Relaxed structures: BiScO3/K0.5Ag0.5TaO3 on K0.5Ag0.5TaO3(001)

Each layer is strained to the substrate's lattice, and an alloy is one ordered cell. In a superlattice, the layers' middles were held while the interfaces relaxed.

Bulk BiScO3, strained in its (001) plane, started from a⁻a⁻c⁻ tilts (BiScO3), relaxed in r2SCAN:
{"group": "Imma", "cell": {"a": 5.598, "b": 8.238, "c": 5.598}, "sites": [["Bi", "4e", 0, 0.25, 0.0298], ["O", "4e", 0, 0.25, 0.6113], ["O", "8g", 0.25, 0.0698, 0.25], ["Sc", "4b", 0, 0, 0.5]]}
